Relaxed point defects in Mg3Se2I2 (R-3m)

Each is one defect in a periodic cell, named by the atoms that it adds and removes. Nearby atoms may have rearranged, and its site needn't be the most stable one. Unless it was free, the lattice is the bulk crystal's, which may come from another functional.

One interstitial Mg atom (I32Mg49Se32, charge +2), relaxed in r2SCAN+rVV10:
113
Lattice="-15.8694 0 0 -7.9347 -13.7433 0 -7.9347 4.5811 13.2476" pbc="T T T"
Mg -21.822 -10.307 0.013
Mg -17.853 -10.307 0.014
Mg -13.884 -10.303 0
Mg -9.921 -10.303 0
Mg -15.865 -6.872 0
Mg -11.903 -6.871 0
Mg -7.94 -6.872 0
Mg -3.968 -6.872 0
Mg -13.884 -3.441 0
Mg -9.921 -3.44 -0.001
Mg -11.902 -0.001 0.013
Mg -7.935 0 0
Mg -0.001 0 0
Se -13.876 -12.611 1.524
Se -9.928 -12.611 1.524
Se -11.903 -9.172 1.544
Se -17.861 -5.709 1.524
Se -13.897 -5.718 1.544
Se -9.907 -5.718 1.544
Se -5.944 -5.709 1.524
Se -15.887 -2.291 1.524
Se -7.917 -2.291 1.524
Se -3.968 -2.29 1.516
Se -21.822 -12.597 1.593
Se -17.852 -12.598 1.593
Se -19.837 -9.159 1.592
Se -15.901 -9.179 1.596
Se -7.903 -9.178 1.596
Se -11.902 -2.253 1.596
Mg -19.837 -11.451 2.978
Mg -23.881 -11.499 3.061
Mg -15.793 -11.499 3.061
Mg -11.902 -11.453 3.102
Mg -13.884 -8.013 3.105
Mg -9.921 -8.013 3.104
Mg -21.816 -7.925 3.062
Mg -17.857 -7.925 3.062
Mg -19.837 -4.555 3.092
Mg -15.872 -4.578 3.103
Mg -11.902 -4.583 3.104
Mg -7.932 -4.578 3.103
Mg -17.875 -1.156 3.092
Mg -13.966 -1.186 3.06
Mg -9.838 -1.185 3.06
Mg -5.929 -1.155 3.092
I -13.893 -10.307 4.828
I -9.91 -10.307 4.827
I -19.836 -6.864 4.826
I -15.877 -6.875 4.829
I -11.902 -6.87 4.824
I -7.927 -6.875 4.829
I -17.858 -3.431 4.822
I -13.883 -3.424 4.828
I -9.921 -3.424 4.828
I -5.944 -3.43 4.822
I -15.873 0 4.823
I -7.93 0 4.823
I -3.967 -0.002 4.821
I -21.816 -10.306 4.891
I -17.858 -10.308 4.89
I -11.901 0.006 4.89
Mg -11.903 2.291 6.624
I -27.772 -9.161 8.426
I -23.811 -9.161 8.424
I -19.837 -9.169 8.358
I -15.868 -9.162 8.424
I -25.796 -5.732 8.426
I -21.819 -5.738 8.42
I -17.857 -5.738 8.42
I -13.881 -5.732 8.426
I -23.812 -2.288 8.418
I -19.838 -2.292 8.424
I -15.863 -2.287 8.418
I -11.903 -2.298 8.422
I -21.831 1.146 8.421
I -17.847 1.144 8.42
I -13.881 1.144 8.358
I -9.924 1.145 8.358
Mg -23.808 -4.584 10.145
Mg -19.838 -4.579 10.143
Mg -15.868 -4.584 10.145
Mg -21.819 -1.149 10.143
Mg -17.856 -1.149 10.143
Mg -19.838 2.29 10.145
Mg -25.81 -8.007 10.156
Mg -21.902 -7.977 10.187
Mg -17.774 -7.976 10.188
Mg -13.865 -8.007 10.156
Mg -11.903 -4.607 10.155
Mg -13.882 -1.237 10.186
Mg -9.923 -1.237 10.186
Mg -15.946 2.337 10.186
Mg -7.859 2.337 10.187
Mg -11.903 2.289 10.27
Se -27.772 -6.873 11.732
Se -23.823 -6.871 11.724
Se -19.838 -6.909 11.652
Se -15.852 -6.871 11.724
Se -25.796 -3.453 11.724
Se -13.878 -3.453 11.723
Se -21.832 -3.443 11.703
Se -17.842 -3.444 11.703
Se -23.836 0.016 11.652
Se -19.837 0.011 11.704
Se -15.839 0.017 11.652
Se -11.903 -0.003 11.655
Se -21.811 3.449 11.724
Se -17.863 3.449 11.723
Se -13.888 3.435 11.655
Se -9.918 3.435 11.655
Mg -19.837 -9.161 13.235
Mg -13.887 1.145 13.234
Mg -9.918 1.145 13.234

One Mg vacancy (I32Mg47Se32, charge -2), relaxed in r2SCAN+rVV10:
111
Lattice="-15.8694 0 0 -7.9347 -13.7433 0 -7.9347 4.5811 13.2476" pbc="T T T"
Mg -9.877 -10.38 -0.001
Mg -5.994 -10.38 -0.001
Mg -17.863 -10.313 0.002
Mg -13.877 -10.313 0.002
Mg -15.87 -6.861 0.002
Mg -11.903 -6.871 0
Mg -3.968 -6.872 0
Mg -13.929 -3.363 0.001
Mg -1.942 -3.363 0.001
Mg -11.987 0 -0.001
Mg -7.935 0 0
Mg -3.883 0 0
Se -17.833 -12.604 1.537
Se -13.907 -12.605 1.537
Se -15.87 -9.161 1.54
Se -19.833 -9.139 1.537
Se -11.906 -9.138 1.538
Se -17.871 -5.738 1.537
Se -13.869 -5.738 1.537
Se -21.732 -12.544 1.595
Se -10.009 -12.544 1.596
Se -7.935 -9.141 1.555
Se -9.912 -5.721 1.559
Se -5.958 -5.721 1.559
Se -15.87 -2.392 1.596
Se -11.885 -2.298 1.555
Se -7.936 -2.296 1.56
Se -3.986 -2.298 1.556
Mg -23.804 -11.51 3.007
Mg -17.802 -1.113 3.007
Mg -13.937 -1.113 3.007
Mg -19.869 -11.469 3.081
Mg -15.869 -11.467 3.068
Mg -11.871 -11.468 3.081
Mg -21.82 -8.03 3.091
Mg -17.866 -8.007 3.068
Mg -13.873 -8.007 3.068
Mg -9.919 -8.03 3.091
Mg -19.823 -4.572 3.091
Mg -11.916 -4.572 3.091
Mg -7.935 -4.58 3.083
Mg -15.87 -4.542 3.081
Mg -9.932 -1.134 3.092
Mg -5.938 -1.134 3.092
I -21.841 -10.297 4.834
I -17.852 -10.306 4.798
I -13.887 -10.304 4.798
I -9.898 -10.297 4.833
I -19.842 -6.868 4.823
I -15.868 -6.865 4.799
I -11.9 -6.869 4.823
I -7.934 -6.85 4.828
I -17.87 -3.418 4.834
I -13.869 -3.417 4.834
I -9.899 -3.443 4.826
I -5.97 -3.444 4.826
I -15.869 0.003 4.823
I -11.904 -0.015 4.836
I -7.935 -0.004 4.824
I -3.964 -0.016 4.835
I -23.805 -9.159 8.424
I -15.87 -9.166 8.425
I -27.776 -9.146 8.412
I -19.836 -9.147 8.412
I -25.77 -5.718 8.422
I -21.84 -5.719 8.422
I -17.872 -5.744 8.413
I -13.87 -5.743 8.414
I -23.806 -2.313 8.42
I -19.839 -2.294 8.424
I -15.872 -2.297 8.448
I -11.898 -2.295 8.425
I -21.842 1.136 8.415
I -17.853 1.144 8.45
I -13.888 1.143 8.45
I -9.9 1.136 8.413
Mg -25.802 -8.028 10.156
Mg -21.808 -8.028 10.156
Mg -17.803 -8.049 10.24
Mg -13.937 -8.049 10.24
Mg -23.805 -4.582 10.164
Mg -19.824 -4.59 10.157
Mg -15.871 -4.621 10.166
Mg -11.917 -4.59 10.157
Mg -17.866 -1.155 10.18
Mg -13.874 -1.155 10.179
Mg -21.82 -1.132 10.157
Mg -9.919 -1.132 10.157
Mg -19.869 2.307 10.166
Mg -15.87 2.305 10.18
Mg -11.871 2.306 10.167
Mg -7.936 2.348 10.24
Se -27.754 -6.864 11.692
Se -23.804 -6.866 11.688
Se -19.855 -6.863 11.692
Se -15.87 -6.77 11.652
Se -25.782 -3.441 11.689
Se -21.828 -3.441 11.689
Se -17.871 -3.424 11.711
Se -13.869 -3.424 11.711
Se -23.805 -0.021 11.692
Se -19.833 -0.023 11.71
Se -15.87 -0.001 11.708
Se -11.906 -0.023 11.71
Se -21.731 3.382 11.652
Se -17.833 3.443 11.711
Se -13.907 3.442 11.71
Se -10.008 3.382 11.653
Mg -15.87 -2.301 13.245
Mg -17.863 1.151 13.245
Mg -13.877 1.151 13.245
